Relaxed structures: amorphous Ca50Al28Si22 oxide

A learned potential made each cell by melting and quenching, and DFT then relaxed it at 0 K.

A cell of the glass, with its volume free (Al12Ca21O57Si9), relaxed in r2SCAN+rVV10:
99
Lattice="11.0417 0 0 0 11.0417 0 0 0 11.0417" pbc="T T T"
Ca 5.686 3.354 0.239
Al 4.413 6.453 0.277
Ca 2.539 1.792 0.449
O 5.769 9.986 0.377
O 1.561 5.712 0.755
O 7.932 2.475 1.002
Si 0.483 4.447 0.97
O 10.124 5.241 0.973
Ca 7.182 8.496 1.149
O 3.273 10.765 1.185
Ca 8.097 4.942 1.523
Ca 0.022 7.426 1.532
O 0.971 9.437 1.726
O 4.21 2.56 1.866
O 4.39 6.325 2.002
O 9.261 8.776 2.044
Ca 10.223 10.879 1.951
Ca 5.325 0.338 2.093
Si 2.065 10.504 2.214
O 1.328 0.92 2.35
O 0.819 3.917 2.472
Al 8.358 2.21 2.731
O 10.036 1.898 2.842
Ca 2.756 5.18 2.89
O 7.459 6.94 2.981
O 7.51 0.735 3.182
Al 0.68 2.328 3.326
Si 4.015 2.689 3.499
O 7.777 3.668 3.524
Al 8.741 8.042 3.54
O 5.898 9.599 3.524
O 1.503 6.986 3.599
O 2.616 10.017 3.673
Ca 5.31 7.384 3.797
O 2.455 2.792 3.92
O 4.675 4.038 4.103
O 4.715 1.383 4.191
O 9.775 6.843 4.291
Al 7.239 10.443 4.268
Al 2.2 8.465 4.353
O 8.569 9.365 4.718
Ca 7.988 5.488 4.815
Al 0.31 6.907 4.922
O 0.335 2.138 5.073
Ca 6.327 2.805 5.163
O 3.632 8.14 5.259
Ca 4.289 10.433 5.252
O 0.847 8.493 5.533
O 6.36 7.152 5.845
O 6.65 10.984 5.875
O 8.731 1.653 6.033
Al 10.117 2.69 6.06
Ca 2.267 2.643 6.205
O 9.471 4.378 6.247
O 0.684 5.826 6.254
Ca 10.286 9.874 6.304
O 6.569 4.625 6.488
O 2.93 0.488 6.839
Si 7.649 0.795 6.929
Si 5.968 6.046 6.971
Si 10.755 4.914 7.178
Ca 2.569 7.414 7.18
O 0.282 3.385 7.4
Ca 7.179 8.811 7.403
O 4.441 6 7.527
O 6.666 1.911 7.551
O 8.488 10.665 7.649
O 0.427 0.038 7.894
O 3.555 3.311 7.947
O 9.698 8.28 8.018
Si 2.047 10.86 8.074
O 6.925 6.563 8.218
Ca 4.569 1.408 8.307
Ca 7.844 3.847 8.315
O 2.485 9.322 8.294
O 10.063 5.648 8.465
Al 3.599 4.865 8.688
O 2.051 5.731 8.749
O 5.741 10.255 8.805
O 9.107 2.388 9.23
Si 9.927 7.155 9.166
Ca 0.251 2.066 9.29
O 2.487 0.666 9.434
Ca 9.829 10.205 9.423
Al 7.121 6.358 9.928
O 0.214 7.469 10.075
Al 1.758 6.56 10.241
O 8.644 7.26 10.193
Si 6.257 10.936 10.199
O 4.28 4.929 10.338
Ca 3.684 9.591 10.288
O 7.862 0.06 10.393
O 5.464 1.326 10.415
O 7.264 4.703 10.381
O 3.164 7.503 10.635
Al 8.769 1.598 10.733
O 5.977 7.157 10.915
O 10.296 0.705 10.96
O 0.905 3.309 10.958

A cell of the glass, with its volume free (Al12Ca21O57Si9), relaxed in r2SCAN+rVV10:
99
Lattice="11.0218 0 0 0 11.0218 0 0 0 11.0218" pbc="T T T"
Si 6.269 7.191 0.061
O 0.461 6.955 0.23
O 8.701 4.114 0.268
O 2.907 5.387 0.389
O 2.533 9.048 0.72
O 1.099 1.451 0.791
O 7.682 7.468 0.769
Si 4.158 9.324 0.82
O 4.513 2.128 0.998
O 5.01 7.821 0.979
Ca 6.321 0.667 1.155
O 0.513 4.302 1.155
Ca 2.626 3.205 1.361
Al 1.195 8.095 1.375
Al 9.676 10.187 1.412
Si 8.181 3.857 1.784
Ca 9.477 6.682 1.83
O 10.689 8.819 1.917
O 8.01 10.351 1.854
O 7.826 2.304 2.03
O 4.738 10.06 2.132
O 6.956 4.784 2.332
Si 0.841 1.124 2.369
O 10.38 0.425 2.516
Ca 3.829 6.204 2.541
Ca 6.689 8.82 2.705
O 9.392 4.413 2.845
Ca 5.514 3.159 2.916
Al 0.104 4.128 2.873
O 1.893 7.411 2.869
O 1.92 0.185 3.085
O 3.545 4.155 3.074
O 0.821 2.551 3.208
O 8.149 7.347 3.558
Ca 8.3 0.801 3.799
O 6.065 1.266 3.943
Ca 0.332 9.75 3.943
Ca 4.067 0.128 4.069
O 0.888 5.101 4.089
Al 1.104 6.795 4.344
O 10.562 7.513 4.271
Ca 7.591 5.356 4.45
Si 9.092 8.035 4.685
O 6.178 9.394 4.748
O 9.102 9.652 4.712
Ca 2.441 3.533 4.896
O 4.877 6.739 4.979
O 5.721 4.219 5.177
Al 5.01 8.445 5.542
O 3.549 9.45 5.517
O 1.755 7.645 5.764
O 9.097 1.718 5.935
O 3.667 1.824 5.899
Ca 5.856 2.035 5.978
Si 4.952 5.394 6.005
O 1.067 10.277 5.95
O 8.648 7.421 6.127
O 8.717 4.663 6.22
Si 2.153 9.169 6.338
O 3.45 4.997 6.49
Ca 7.615 9.661 6.629
Ca 0.186 1.133 6.713
Al 8.785 3.093 6.936
O 1.084 3.311 6.983
Al 9.227 6.085 7.133
O 5.452 8.539 7.235
O 5.902 5.8 7.291
O 11.005 5.765 7.319
O 6.472 0.373 7.701
Ca 3.139 2.911 7.795
Ca 2.147 6.653 7.777
O 7.274 2.825 7.874
O 2.447 9.033 7.923
Si 0.243 4.287 7.965
O 9.168 9.639 8.191
O 9.896 3.467 8.331
Al 5.463 7.178 8.295
Ca 4.453 10.35 8.326
Si 7.155 1.41 8.742
O 8.652 6.214 8.744
O 0.209 0.802 8.908
O 3.972 6.615 9.055
Al 9.792 10.873 9.196
O 3.402 1.216 9.274
O 8.598 1.136 9.411
O 1.069 4.592 9.38
Ca 7.412 4.574 9.471
O 4.328 3.724 9.579
O 6.434 7.842 9.607
Ca 8.88 8.117 9.763
O 6.208 1.677 10.019
Al 4.186 5.325 10.207
Ca 1.812 10.915 10.202
Al 4.532 2.115 10.276
Ca 10.347 2.574 10.503
O 4.615 10.085 10.525
O 10.058 10.137 10.751
O 5.814 5.641 10.862
Al 1.176 5.4 10.994

A cell of the glass, with its volume free (Al12Ca22O60Si10), relaxed in r2SCAN+rVV10:
104
Lattice="11.1815 0 0 0 11.1815 0 0 0 11.1815" pbc="T T T"
O 7.78 3.374 0.027
Ca 5.514 4.218 0.217
Al 7.675 10.044 0.195
O 3.689 5.677 0.317
O 7.633 8.29 0.27
Ca 0.474 2.58 0.488
O 3.472 10.469 0.689
Si 4.935 0.074 0.926
Si 2.258 6.084 0.912
Ca 5.181 7.751 0.968
O 2.499 2.181 1.076
O 6.111 10.151 1.071
O 9.983 4.197 1.237
Si 10.33 10.528 1.223
Si 8.371 3.883 1.443
O 8.692 10.753 1.476
O 1.363 4.889 1.599
O 11.136 0.666 1.763
O 10.675 9.065 1.894
O 7.498 5.194 1.991
O 2.498 7.21 2.107
Ca 8.789 7.454 2.286
O 4.851 0.681 2.416
Ca 2.334 0.475 2.535
O 5.133 3.776 2.545
Al 11.039 4.873 2.55
O 8.365 2.784 2.659
O 5.131 6.654 3.035
Ca 2.584 3.729 3.058
Ca 7.134 11.015 3.11
Al 6.076 5.191 3.152
O 10.506 6.357 3.216
Al 4.956 2.196 3.295
Al 3.473 6.877 3.646
Ca 0.689 8.089 3.579
O 7.591 8.763 3.645
Ca 10.409 1.678 3.718
O 0.265 3.654 3.737
O 6.424 1.862 4.209
O 3.502 2.056 4.228
Al 7.619 3.15 4.223
O 1.162 0.161 4.398
O 2.94 5.436 4.429
O 5.189 9.473 4.431
O 6.929 4.712 4.605
O 2.835 8.219 4.633
Si 6.668 8.996 4.943
O 9.781 11.119 4.953
O 8.933 2.83 5.31
O 7.115 10.536 5.549
Al 3.876 9.254 5.564
Al 0.168 10.56 5.589
O 0.073 8.76 5.77
Ca 10.426 4.72 5.879
Ca 5.377 1.073 6.022
Ca 2.143 1.467 6.048
O 6.608 7.974 6.151
O 3.541 10.893 6.242
Al 8.662 10.958 6.224
O 9.509 6.811 6.304
Ca 3.018 4.869 6.526
Ca 7.384 5.978 6.725
O 0.938 3.297 6.926
Si 10.109 8.18 6.882
Al 8.313 2.709 6.951
O 3.956 2.758 7.102
O 9.103 9.494 7.115
O 6.555 2.733 7.202
O 0.639 11.07 7.183
O 4.08 8.762 7.328
O 8.622 1.053 7.442
O 5.217 5.101 7.415
O 8.811 4.205 7.616
Si 5.225 3.522 7.795
Ca 1.707 8.665 7.847
Al 4.143 10.468 7.874
O 5.668 0.026 8.008
Ca 7.012 9.38 8.092
O 2.559 6.423 8.168
O 10.848 8.054 8.316
Si 0.655 3.47 8.509
O 0.063 5.014 8.673
Ca 10.266 0.1 8.835
Ca 4.731 6.907 8.828
O 7.288 7.318 8.812
Al 1.612 5.614 9.346
O 3.184 10.932 9.263
Ca 6.794 1.398 9.401
O 10.942 2.424 9.378
O 5.211 3.266 9.389
O 2.033 3.797 9.407
Ca 9.321 4.443 9.753
O 7.855 10.676 9.808
Ca 3.37 2.004 10.106
O 4.453 8.739 10.197
O 1.776 8.995 10.173
Si 7.603 7.013 10.377
Si 3.165 9.705 10.393
Ca 10.896 8.117 10.577
O 9.075 6.422 10.671
O 6.241 6.23 10.81
O 1.269 6.446 10.841
O 10.512 10.361 10.815
O 5.253 1.189 11.033

A cell of the glass, with its volume free (Al12Ca21O57Si9), relaxed in r2SCAN+rVV10:
99
Lattice="11.0406 0 0 0 11.0406 0 0 0 11.0406" pbc="T T T"
O 9.721 5.344 0.016
O 7.642 1.77 0.249
O 2.171 2.243 0.22
Ca 5.839 5.787 0.15
Al 7.225 8.691 0.293
O 8.636 9.753 0.307
O 4.903 2.051 0.401
Ca 0.415 3.956 0.361
O 1.655 5.889 0.379
Al 9.354 1.889 0.544
Al 10.292 10.039 0.734
Si 3.028 5.41 1.014
O 7.305 7.138 1.09
Ca 3.793 8.935 1.08
Al 6.389 2.585 1.23
O 6.038 9.563 1.294
O 4.059 6.584 1.35
O 6.59 4.253 1.533
O 10.049 0.552 1.629
O 10.798 8.732 1.803
O 9.872 3.039 1.852
Ca 8.49 5.324 2.011
O 2.663 4.282 2.123
O 3.554 10.881 2.292
Ca 2.34 1.617 2.448
Ca 7.639 10.864 2.371
O 6.343 1.635 2.65
Al 10.221 1.753 3.039
Ca 6.201 7.92 3.043
O 9.998 6.624 3.176
Si 9.964 8.256 3.161
O 8.506 8.97 3.273
O 3.998 8.692 3.639
Al 3.269 4.254 3.715
Si 3.981 10.306 3.739
O 3.875 2.601 3.935
O 0.62 1.74 3.974
O 8.886 1.329 4.129
Al 5.382 1.658 4.076
O 5.379 10.926 4.351
O 7.07 6.607 4.508
O 10.876 8.802 4.463
O 4.262 5.388 4.604
O 1.831 4.573 4.748
O 8.601 3.926 4.804
O 2.79 10.777 4.798
Ca 10.354 5.341 4.972
Ca 2.199 8.58 5.132
O 6.557 2.304 5.209
Si 8.201 2.413 5.193
Ca 6.29 4.649 5.249
Ca 2.176 2.541 5.879
Al 3.013 5.333 5.863
Si 7.436 7.248 5.958
O 9.077 7.282 6.04
Al 10.022 8.738 6.022
Ca 10.593 0.849 6.102
O 6.723 8.629 6.406
O 2.433 6.819 6.533
Ca 6.993 10.901 6.461
O 4.171 1.365 6.567
Al 3.137 11.005 6.554
O 8.596 1.834 6.651
O 9.306 10.116 6.789
O 6.921 6.046 6.95
O 0.161 2.972 7.005
O 0.44 8.393 6.981
O 3.293 4.158 7.059
O 0.266 5.65 7.143
O 3.427 9.394 7.063
O 1.597 0.486 7.29
Si 1.105 7.022 7.487
Al 4.992 2.175 7.891
O 6.034 3.609 7.855
Si 11.032 4.229 7.978
Al 6.248 5.27 8.324
Ca 5.093 8.396 8.293
O 6.23 0.959 8.388
O 9.501 4.468 8.502
Ca 8.001 2.508 8.779
Ca 2.983 5.273 8.95
Ca 1.956 9.541 8.875
O 4.985 6.227 9.012
O 1.574 7.19 8.996
Ca 8.976 9.277 8.986
Ca 1.161 1.76 9.147
O 3.69 2.343 9.148
O 1.015 4.098 9.205
O 9.433 7.117 9.235
O 7.437 5.18 9.643
Si 9.004 5.619 9.624
O 6.799 8.976 9.649
O 3.827 9.621 10.035
O 10.18 2.09 10.104
O 0.134 9.756 10.292
Ca 5.602 10.986 10.347
Si 3.634 2.71 10.723
O 3.78 4.377 10.91
Ca 0.09 7.333 10.861

A cell of the glass, with its volume free (Al12Ca22O60Si10), relaxed in r2SCAN+rVV10:
104
Lattice="11.1229 0 0 0 11.1229 0 0 0 11.1229" pbc="T T T"
O 9.103 1.091 0.058
O 4.722 6.142 0.347
Ca 3.081 2.922 0.449
Ca 8.413 5.219 0.379
O 8.087 9.608 0.404
O 1.173 1.714 0.539
O 10.247 3.499 0.473
O 9.462 7.349 0.606
Al 4.016 10.009 0.688
Ca 0.689 10.394 1.171
Al 0.993 7.132 1.404
Si 8.501 8.407 1.374
O 0.354 5.514 1.544
O 5.403 9.505 1.638
Ca 5.756 2.791 1.686
O 2.672 6.851 1.696
O 7.217 7.518 1.823
O 7.282 4.237 1.874
Si 4.049 6.007 1.859
O 2.837 10.333 1.987
Ca 8.588 0.243 2.053
O 3.96 4.437 2.22
Ca 0.088 2.62 2.433
O 0.637 8.417 2.542
O 3.568 1.772 2.626
O 9.155 9.163 2.655
O 10.76 0.449 2.789
Al 5.915 8.268 2.772
O 7.312 1.812 3.041
O 4.77 6.939 2.974
Si 3.27 0.283 3.2
Al 7.965 3.494 3.304
O 9.654 3.68 3.53
Ca 2.729 8.365 3.668
Al 10.397 8.431 3.65
Ca 0.04 5.298 3.94
O 4.462 10.841 4.104
O 2.005 0.045 4.25
O 1.397 3.449 4.242
O 9.799 6.971 4.282
Al 0.255 0.159 4.381
O 6.333 8.611 4.408
Ca 3.716 3.502 4.458
O 7.015 4.329 4.638
Ca 6.543 0.333 4.71
O 10.753 9.652 4.943
O 1.37 6.97 4.993
Ca 7.752 6.631 5.064
O 8.701 0.071 5.33
O 0.138 1.472 5.536
O 5.595 2.262 5.516
Si 1.108 2.783 5.713
O 3.617 8.361 5.77
Al 5.361 8.608 5.885
Si 6.643 3.437 5.954
Si 9.437 9.96 6.047
Ca 3.628 0.265 6.25
O 2.601 2.418 6.296
Al 2.521 7.047 6.302
O 8.655 8.602 6.271
O 3.431 5.511 6.432
Ca 10.62 7.241 6.562
O 5.65 10.216 6.569
O 7.969 3.004 6.77
O 0.401 3.788 6.797
O 5.915 7.138 6.755
O 8.89 5.996 6.928
Ca 9.456 1.446 7.001
O 5.845 4.275 7.128
Al 4.964 5.753 7.243
O 10.254 10.465 7.362
O 1.663 7.34 7.821
Ca 9.588 4.361 7.987
Ca 2.371 4.012 8.088
Ca 7.795 7.497 8.14
Al 6.279 10.731 8.12
O 7.66 0.668 8.281
O 2.839 10.566 8.294
O 4.956 0.878 8.534
Ca 0.905 9.435 8.469
Ca 6.575 2.596 8.742
O 4.418 5.653 8.952
O 9.891 8.288 8.952
O 6.76 9.334 9.024
Si 3.547 0.489 9.276
O 2.371 1.758 9.344
O 10.789 2.188 9.405
Ca 8.906 10.382 9.557
O 8.425 3.348 9.773
O 10.414 5.591 9.907
Ca 2.78 7.026 9.936
O 6.819 6.01 9.978
Si 0.922 1.334 10.111
O 0.51 10.903 10.08
Si 5.396 5.267 10.234
Al 10.427 7.312 10.234
O 1.896 4.498 10.375
Si 9.535 2.477 10.536
O 5.293 3.672 10.548
O 3.854 8.794 10.614
Ca 6.06 8.286 10.814
O 3.909 0.408 10.874
O 0.853 7.83 10.906
Al 0.318 4.732 11.071

A cell of the glass, with its volume free (Al12Ca21O57Si9), relaxed in r2SCAN+rVV10:
99
Lattice="10.9493 0 0 0 10.9493 0 0 0 10.9493" pbc="T T T"
O 2.431 1.056 0.309
O 7.531 1.317 0.448
O 3.688 9.242 0.421
Ca 9.538 2.023 0.474
O 10.352 4.351 0.485
O 7.538 4.806 0.499
Ca 5.558 7.94 0.543
O 4.964 1.079 0.591
Si 3.081 5.587 0.569
Al 6.406 0.047 0.74
Ca 5.517 3.511 0.804
O 4.582 5.856 1.178
Si 3.564 1.305 1.415
Al 9.027 4.912 1.522
O 0.123 1.025 1.593
Ca 1.389 3.371 1.7
O 2.04 5.77 1.833
Ca 0.316 7.434 1.813
O 9.704 9.663 1.787
O 1.3 9.613 1.974
Al 3.05 9.594 1.977
O 6.195 9.763 2.064
O 3.572 2.72 2.188
O 9.309 6.441 2.159
Si 10.923 10.571 2.373
O 9.097 3.426 2.461
O 3.477 0.214 2.639
O 6.423 3.091 2.877
O 3.951 8.581 3.142
Ca 3.796 6.275 3.339
Ca 8.598 8.138 3.279
Si 7.955 2.865 3.441
Si 5.546 9.058 3.44
O 6.321 7.63 3.597
O 8.382 1.429 3.994
O 1.313 2.978 4.049
O 10.782 7.968 3.995
O 0.06 10.882 3.972
Ca 3.343 1.709 4.351
Al 5.96 3.557 4.592
O 7.737 3.873 4.764
O 4.846 4.856 4.763
O 5.557 9.899 4.801
Al 10.737 9.44 4.915
O 2.131 5.54 4.988
Ca 10.346 1.861 5.059
O 5.412 2.08 5.273
Si 1.462 4.036 5.264
O 9.05 9.566 5.5
Ca 7.176 0.398 5.627
Ca 6.45 6.692 5.75
Ca 0.208 6.664 5.782
O 0.003 4.26 5.933
O 1.086 9.164 6.032
Ca 3.618 9.2 5.994
Al 3.679 5.215 6.081
O 8.8 6.771 6.104
O 2.971 0.441 6.249
O 2.701 3.546 6.248
O 4.168 6.945 6.193
Ca 8.743 4.416 6.765
Al 8.756 8.387 6.817
O 0.516 1.245 7.049
O 6.521 4.735 7.041
O 8.812 1.971 7.19
Ca 4.645 1.981 7.284
Si 1.981 0.695 7.498
O 7.194 8.611 7.547
O 6.174 0.395 7.736
Al 0.786 8.993 7.728
O 4.084 4.837 7.896
O 1.761 7.594 8.038
O 10.045 8.655 7.975
Al 10.161 1.546 8.226
O 4.481 9.239 8.211
Si 5.649 4.561 8.368
Al 6.143 9.713 8.373
O 2.806 1.638 8.522
Ca 3.952 7.159 8.458
O 1.646 10.346 8.488
Ca 2.089 3.735 8.827
Ca 7.428 1.511 9.111
O 5.778 3.136 9.107
O 0.586 5.489 9.095
O 10.609 2.954 9.171
O 8.674 5.195 9.154
O 6.019 5.771 9.443
O 9.778 0.409 9.535
Al 1.193 7.028 9.601
Al 10.246 4.565 9.713
Ca 3.842 10.787 9.797
Ca 9.076 9.036 10.112
Si 7.539 5.832 10.163
O 6.441 9.992 10.164
O 2.768 6.685 10.355
O 0.276 8.2 10.496
O 7.662 7.357 10.606
Ca 0.823 10.543 10.672
O 2.92 4.109 10.884
